Relaxed structures from a DFT study of atomic H adsorbed on Mo(110) precovered with 1.1 C6H6 per nm²

They can include metastable forms and reference structures, such as a clean host or a free molecule. Learned potentials proposed many of the starting structures, and made any amorphous part.

A slab (C12H13Mo100), relaxed in rev-vdW-DF2 with the first 50 atoms held:
125
Lattice="13.6343 0 0 -4.5448 12.8545 0 0 0 22.5" pbc="T T F"
Mo 0 0 6
Mo 2.727 0 6
Mo 5.454 0 6
Mo 8.181 0 6
Mo 10.907 0 6
Mo -0.909 2.571 6
Mo 1.818 2.571 6
Mo 4.545 2.571 6
Mo 7.272 2.571 6
Mo 9.998 2.571 6
Mo -1.818 5.142 6
Mo 0.909 5.142 6
Mo 3.636 5.142 6
Mo 6.363 5.142 6
Mo 9.089 5.142 6
Mo -2.727 7.713 6
Mo 0 7.713 6
Mo 2.727 7.713 6
Mo 5.454 7.713 6
Mo 8.181 7.713 6
Mo -3.636 10.284 6
Mo -0.909 10.284 6
Mo 1.818 10.284 6
Mo 4.545 10.284 6
Mo 7.272 10.284 6
Mo 0.909 1.286 8.226
Mo 3.636 1.286 8.226
Mo 6.363 1.286 8.226
Mo 9.089 1.286 8.226
Mo 11.816 1.286 8.226
Mo 0 3.856 8.226
Mo 2.727 3.856 8.226
Mo 5.454 3.856 8.226
Mo 8.181 3.856 8.226
Mo 10.907 3.856 8.226
Mo -0.909 6.427 8.226
Mo 1.818 6.427 8.226
Mo 4.545 6.427 8.226
Mo 7.272 6.427 8.226
Mo 9.999 6.427 8.226
Mo -1.818 8.998 8.226
Mo 0.909 8.998 8.226
Mo 3.636 8.998 8.226
Mo 6.363 8.998 8.226
Mo 9.089 8.998 8.226
Mo -2.727 11.569 8.226
Mo 0 11.569 8.226
Mo 2.727 11.569 8.226
Mo 5.454 11.569 8.226
Mo 8.181 11.569 8.226
Mo 8.172 -0.001 10.448
Mo 1.822 2.568 10.434
Mo 3.623 5.144 10.45
Mo 11.811 5.144 10.435
Mo -0.004 7.716 10.441
Mo 5.46 7.711 10.445
Mo 1.815 10.282 10.445
Mo 7.276 10.285 10.445
Mo 0.908 12.843 10.448
Mo -4.541 12.851 10.441
Mo 2.715 0.01 10.455
Mo -0.891 2.565 10.469
Mo 4.545 2.569 10.465
Mo 7.278 2.571 10.461
Mo 10.009 2.572 10.451
Mo 0.89 5.147 10.469
Mo 6.353 5.142 10.46
Mo 9.094 5.149 10.457
Mo -2.714 7.702 10.457
Mo 2.715 7.721 10.465
Mo 8.183 7.716 10.451
Mo -0.904 10.284 10.46
Mo 4.546 10.283 10.466
Mo 9.995 10.285 10.458
Mo 6.373 12.847 10.463
Mo -0.005 3.855 12.538
Mo 3.679 1.31 12.563
Mo 6.398 1.293 12.623
Mo 9.106 1.266 12.597
Mo 8.178 3.837 12.623
Mo 2.736 3.857 12.575
Mo 5.443 3.88 12.617
Mo 10.893 3.852 12.575
Mo 1.844 6.418 12.648
Mo 4.555 6.428 12.604
Mo 7.241 6.418 12.596
Mo 9.947 6.402 12.566
Mo 9.075 8.942 12.555
Mo -1.827 9.001 12.633
Mo 3.682 8.998 12.562
Mo 6.36 8.987 12.589
Mo -2.715 11.568 12.633
Mo 0.022 11.628 12.552
Mo 2.736 11.584 12.592
Mo 5.418 11.565 12.566
Mo 0.924 1.299 12.715
Mo 11.797 1.287 12.651
Mo -0.926 6.414 12.714
Mo 0.927 9.012 12.715
Mo 8.168 11.554 12.719
H 6.723 2.961 13.749
C 12.205 0.123 14.789
C 13.048 1.311 14.788
C 0.589 6.406 14.785
C 1.433 7.593 14.787
C -1.435 7.838 14.785
C -0.591 9.025 14.773
C -3.95 11.546 14.777
C -3.107 12.734 14.789
C 0.844 1.185 14.934
C -0.841 6.532 14.931
C 0.84 8.901 14.926
C 8.255 11.67 14.93
H 11.177 0.231 15.144
H 12.603 2.246 15.138
H 1.034 5.469 15.133
H 2.461 7.483 15.143
H -2.465 7.943 15.137
H -1.028 9.965 15.121
H -3.51 10.606 15.123
H -2.076 12.63 15.139
H 1.407 1.977 15.428
H -1.404 5.741 15.425
H 1.398 9.692 15.426
H 7.697 10.879 15.431

A slab (C12H13Mo100), relaxed in rev-vdW-DF2 with the first 50 atoms held:
125
Lattice="13.6343 0 0 -4.5448 12.8545 0 0 0 22.5" pbc="T T F"
Mo 0 0 6
Mo 2.727 0 6
Mo 5.454 0 6
Mo 8.181 0 6
Mo 10.907 0 6
Mo -0.909 2.571 6
Mo 1.818 2.571 6
Mo 4.545 2.571 6
Mo 7.272 2.571 6
Mo 9.998 2.571 6
Mo -1.818 5.142 6
Mo 0.909 5.142 6
Mo 3.636 5.142 6
Mo 6.363 5.142 6
Mo 9.089 5.142 6
Mo -2.727 7.713 6
Mo 0 7.713 6
Mo 2.727 7.713 6
Mo 5.454 7.713 6
Mo 8.181 7.713 6
Mo -3.636 10.284 6
Mo -0.909 10.284 6
Mo 1.818 10.284 6
Mo 4.545 10.284 6
Mo 7.272 10.284 6
Mo 0.909 1.286 8.226
Mo 3.636 1.286 8.226
Mo 6.363 1.286 8.226
Mo 9.089 1.286 8.226
Mo 11.816 1.286 8.226
Mo 0 3.856 8.226
Mo 2.727 3.856 8.226
Mo 5.454 3.856 8.226
Mo 8.181 3.856 8.226
Mo 10.907 3.856 8.226
Mo -0.909 6.427 8.226
Mo 1.818 6.427 8.226
Mo 4.545 6.427 8.226
Mo 7.272 6.427 8.226
Mo 9.999 6.427 8.226
Mo -1.818 8.998 8.226
Mo 0.909 8.998 8.226
Mo 3.636 8.998 8.226
Mo 6.363 8.998 8.226
Mo 9.089 8.998 8.226
Mo -2.727 11.569 8.226
Mo 0 11.569 8.226
Mo 2.727 11.569 8.226
Mo 5.454 11.569 8.226
Mo 8.181 11.569 8.226
Mo 10.918 0.005 10.444
Mo 1.823 2.57 10.441
Mo 9.101 5.141 10.447
Mo 11.812 5.145 10.444
Mo 2.723 7.701 10.449
Mo -0.9 10.285 10.449
Mo 4.552 10.278 10.442
Mo 2.713 0.003 10.456
Mo 5.435 0.012 10.453
Mo -0.898 2.562 10.47
Mo 4.535 2.588 10.461
Mo 7.274 2.563 10.453
Mo 9.999 2.57 10.454
Mo 0.919 5.137 10.471
Mo 6.367 5.13 10.466
Mo 3.65 5.15 10.451
Mo -2.726 7.708 10.45
Mo 0.001 7.717 10.454
Mo 5.438 7.71 10.456
Mo 8.167 7.719 10.467
Mo -3.622 10.277 10.464
Mo 1.833 10.281 10.458
Mo 7.27 10.298 10.461
Mo 3.644 12.841 10.457
Mo 9.09 12.835 10.453
Mo 6.422 1.277 12.607
Mo 9.124 1.282 12.577
Mo 11.811 1.28 12.574
Mo 8.202 3.842 12.632
Mo -0.059 3.897 12.61
Mo 5.459 3.856 12.607
Mo 10.908 3.855 12.604
Mo -0.918 6.429 12.598
Mo 1.809 6.443 12.574
Mo 4.565 6.416 12.583
Mo 7.295 6.403 12.576
Mo 10.007 6.406 12.603
Mo -1.811 8.982 12.612
Mo 0.897 9.001 12.585
Mo 9.131 8.976 12.583
Mo -2.694 11.544 12.59
Mo 0.021 11.544 12.582
Mo 2.692 11.601 12.608
Mo 8.204 11.553 12.579
Mo 0.92 1.283 12.68
Mo 3.655 1.259 12.727
Mo 2.733 3.847 12.682
Mo 3.65 9 12.678
Mo 6.398 8.973 12.739
Mo 5.461 11.547 12.68
H 6.744 2.951 13.742
C 1.116 3.047 14.602
C 3.869 10.768 14.615
C 2.144 0.811 14.872
C 3.466 1.41 14.925
C 0.961 1.618 14.868
C 3.567 2.858 14.886
H 0.224 3.668 14.856
C 2.402 3.685 14.874
C 4.875 8.52 14.866
C 6.203 9.107 14.932
C 3.7 9.339 14.867
C 6.322 10.552 14.875
H 2.986 11.397 14.873
C 5.164 11.394 14.873
H 4.512 3.3 15.222
H 4.781 7.479 15.197
H 7.275 10.982 15.205
H -2.486 12.624 15.206
H 0.045 1.244 15.329
H 2.434 4.679 15.324
H 2.78 8.97 15.324
H 5.212 12.388 15.321
H 4.277 0.843 15.387
H 7.009 8.531 15.392

A slab (C12H13Mo100), relaxed in rev-vdW-DF2 with the first 50 atoms held:
125
Lattice="13.6343 0 0 -4.5448 12.8545 0 0 0 22.5" pbc="T T F"
Mo 0 0 6
Mo 2.727 0 6
Mo 5.454 0 6
Mo 8.181 0 6
Mo 10.907 0 6
Mo -0.909 2.571 6
Mo 1.818 2.571 6
Mo 4.545 2.571 6
Mo 7.272 2.571 6
Mo 9.998 2.571 6
Mo -1.818 5.142 6
Mo 0.909 5.142 6
Mo 3.636 5.142 6
Mo 6.363 5.142 6
Mo 9.089 5.142 6
Mo -2.727 7.713 6
Mo 0 7.713 6
Mo 2.727 7.713 6
Mo 5.454 7.713 6
Mo 8.181 7.713 6
Mo -3.636 10.284 6
Mo -0.909 10.284 6
Mo 1.818 10.284 6
Mo 4.545 10.284 6
Mo 7.272 10.284 6
Mo 0.909 1.286 8.226
Mo 3.636 1.286 8.226
Mo 6.363 1.286 8.226
Mo 9.089 1.286 8.226
Mo 11.816 1.286 8.226
Mo 0 3.856 8.226
Mo 2.727 3.856 8.226
Mo 5.454 3.856 8.226
Mo 8.181 3.856 8.226
Mo 10.907 3.856 8.226
Mo -0.909 6.427 8.226
Mo 1.818 6.427 8.226
Mo 4.545 6.427 8.226
Mo 7.272 6.427 8.226
Mo 9.999 6.427 8.226
Mo -1.818 8.998 8.226
Mo 0.909 8.998 8.226
Mo 3.636 8.998 8.226
Mo 6.363 8.998 8.226
Mo 9.089 8.998 8.226
Mo -2.727 11.569 8.226
Mo 0 11.569 8.226
Mo 2.727 11.569 8.226
Mo 5.454 11.569 8.226
Mo 8.181 11.569 8.226
Mo 1.829 2.575 10.439
Mo 9.998 2.576 10.447
Mo 11.818 5.13 10.438
Mo 0.006 7.71 10.436
Mo 1.826 10.282 10.434
Mo 7.272 10.276 10.443
Mo 9.98 10.29 10.447
Mo -4.538 12.851 10.443
Mo 2.722 0.013 10.456
Mo -0.892 2.564 10.476
Mo 4.55 2.564 10.462
Mo 7.274 2.569 10.466
Mo 0.892 5.143 10.46
Mo 6.359 5.139 10.455
Mo 9.097 5.148 10.456
Mo 3.62 5.151 10.465
Mo -2.716 7.706 10.459
Mo 2.72 7.726 10.457
Mo 5.461 7.708 10.454
Mo 8.19 7.712 10.458
Mo -0.916 10.288 10.473
Mo 4.55 10.278 10.467
Mo 0.911 12.841 10.454
Mo 3.636 12.851 10.454
Mo 6.372 12.851 10.469
Mo 3.659 1.283 12.584
Mo 6.399 1.285 12.626
Mo 9.118 1.257 12.608
Mo 11.765 1.319 12.61
Mo 2.747 3.843 12.57
Mo 8.188 3.836 12.622
Mo 10.9 3.85 12.583
Mo 0.025 3.852 12.582
Mo 5.447 3.868 12.617
Mo 4.58 6.416 12.593
Mo 7.263 6.419 12.597
Mo 9.98 6.402 12.583
Mo -1.855 9.003 12.579
Mo 3.659 8.989 12.585
Mo 6.367 8.996 12.584
Mo 9.097 8.971 12.585
Mo 0.044 11.581 12.564
Mo 2.735 11.573 12.587
Mo 5.45 11.563 12.588
Mo 0.911 1.271 12.684
Mo -0.896 6.428 12.676
Mo 1.854 6.407 12.742
Mo 0.926 8.977 12.676
Mo -2.689 11.547 12.741
Mo 8.204 11.567 12.684
H 6.726 2.95 13.749
C 12.961 0.5 14.613
C -0.716 8.171 14.608
C 1.781 0.294 14.872
C 0.619 1.129 14.874
H 12.073 1.125 14.867
C 0.315 5.937 14.858
C 1.637 6.539 14.937
C -0.87 6.743 14.868
C 1.738 7.985 14.892
H -1.612 8.784 14.856
C 0.573 8.814 14.866
C 9.428 11.113 14.888
C -2.878 11.701 14.936
C 8.253 11.926 14.876
H 2.731 0.73 15.203
H 0.227 4.894 15.189
H 2.681 8.428 15.232
H 9.331 10.073 15.222
H 0.664 2.12 15.329
H -1.787 6.36 15.318
H 0.609 9.809 15.315
H 7.329 11.555 15.324
H 2.445 5.974 15.405
H -2.076 11.142 15.424

A slab (C12H13Mo100), relaxed in rev-vdW-DF2 with the first 50 atoms held:
125
Lattice="13.6343 0 0 -4.5448 12.8545 0 0 0 22.5" pbc="T T F"
Mo 0 0 6
Mo 2.727 0 6
Mo 5.454 0 6
Mo 8.181 0 6
Mo 10.907 0 6
Mo -0.909 2.571 6
Mo 1.818 2.571 6
Mo 4.545 2.571 6
Mo 7.272 2.571 6
Mo 9.998 2.571 6
Mo -1.818 5.142 6
Mo 0.909 5.142 6
Mo 3.636 5.142 6
Mo 6.363 5.142 6
Mo 9.089 5.142 6
Mo -2.727 7.713 6
Mo 0 7.713 6
Mo 2.727 7.713 6
Mo 5.454 7.713 6
Mo 8.181 7.713 6
Mo -3.636 10.284 6
Mo -0.909 10.284 6
Mo 1.818 10.284 6
Mo 4.545 10.284 6
Mo 7.272 10.284 6
Mo 0.909 1.286 8.226
Mo 3.636 1.286 8.226
Mo 6.363 1.286 8.226
Mo 9.089 1.286 8.226
Mo 11.816 1.286 8.226
Mo 0 3.856 8.226
Mo 2.727 3.856 8.226
Mo 5.454 3.856 8.226
Mo 8.181 3.856 8.226
Mo 10.907 3.856 8.226
Mo -0.909 6.427 8.226
Mo 1.818 6.427 8.226
Mo 4.545 6.427 8.226
Mo 7.272 6.427 8.226
Mo 9.999 6.427 8.226
Mo -1.818 8.998 8.226
Mo 0.909 8.998 8.226
Mo 3.636 8.998 8.226
Mo 6.363 8.998 8.226
Mo 9.089 8.998 8.226
Mo -2.727 11.569 8.226
Mo 0 11.569 8.226
Mo 2.727 11.569 8.226
Mo 5.454 11.569 8.226
Mo 8.181 11.569 8.226
Mo 0.008 0.008 10.446
Mo 4.548 2.568 10.443
Mo 10 2.563 10.449
Mo 0.904 5.149 10.445
Mo -0.003 7.711 10.447
Mo 5.455 7.699 10.445
Mo 7.278 10.278 10.439
Mo 5.439 0.005 10.456
Mo 8.158 0.02 10.45
Mo 1.824 2.564 10.469
Mo 7.262 2.584 10.46
Mo 12.721 2.57 10.454
Mo -1.813 5.143 10.45
Mo 3.648 5.135 10.468
Mo 6.38 5.148 10.454
Mo 9.098 5.129 10.465
Mo 2.734 7.715 10.456
Mo 8.167 7.709 10.461
Mo 10.894 7.723 10.468
Mo -3.64 10.299 10.459
Mo -0.898 10.278 10.463
Mo 1.824 10.285 10.454
Mo 4.559 10.275 10.461
Mo -1.819 12.836 10.451
Mo 6.367 12.841 10.457
Mo 0.887 1.292 12.573
Mo 9.121 1.277 12.58
Mo 11.813 1.301 12.585
Mo 8.211 3.833 12.589
Mo -0.005 3.865 12.602
Mo 2.668 3.893 12.61
Mo 10.928 3.856 12.613
Mo -0.89 6.428 12.604
Mo 1.822 6.422 12.597
Mo 4.537 6.434 12.574
Mo 7.29 6.412 12.582
Mo 10.032 6.394 12.58
Mo -1.781 8.984 12.585
Mo 0.907 8.998 12.633
Mo 3.645 8.973 12.599
Mo 2.727 11.538 12.608
Mo -2.719 11.563 12.582
Mo -0.006 11.566 12.584
Mo 5.419 11.596 12.592
Mo 3.637 1.29 12.682
Mo 6.386 1.254 12.737
Mo 5.461 3.841 12.685
Mo 6.379 8.997 12.676
Mo 9.127 8.975 12.743
Mo 8.185 11.552 12.676
H 2.384 9.888 13.755
C 3.843 3.042 14.604
C 6.585 10.766 14.606
C 4.843 0.793 14.866
C 6.173 1.377 14.931
C 3.671 1.615 14.87
C 6.293 2.823 14.892
H 2.959 3.673 14.861
C 5.138 3.666 14.874
C 7.593 8.52 14.866
C 8.92 9.108 14.934
C 6.416 9.338 14.865
C 9.037 10.554 14.872
H 5.699 11.395 14.859
C 7.878 11.396 14.866
H 7.243 3.251 15.232
H 7.498 7.479 15.198
H -3.646 10.986 15.206
H 0.199 12.606 15.195
H 2.749 1.25 15.327
H 5.181 4.656 15.331
H 5.492 8.97 15.315
H 7.922 12.387 15.321
H 6.974 0.799 15.399
H 9.724 8.536 15.401
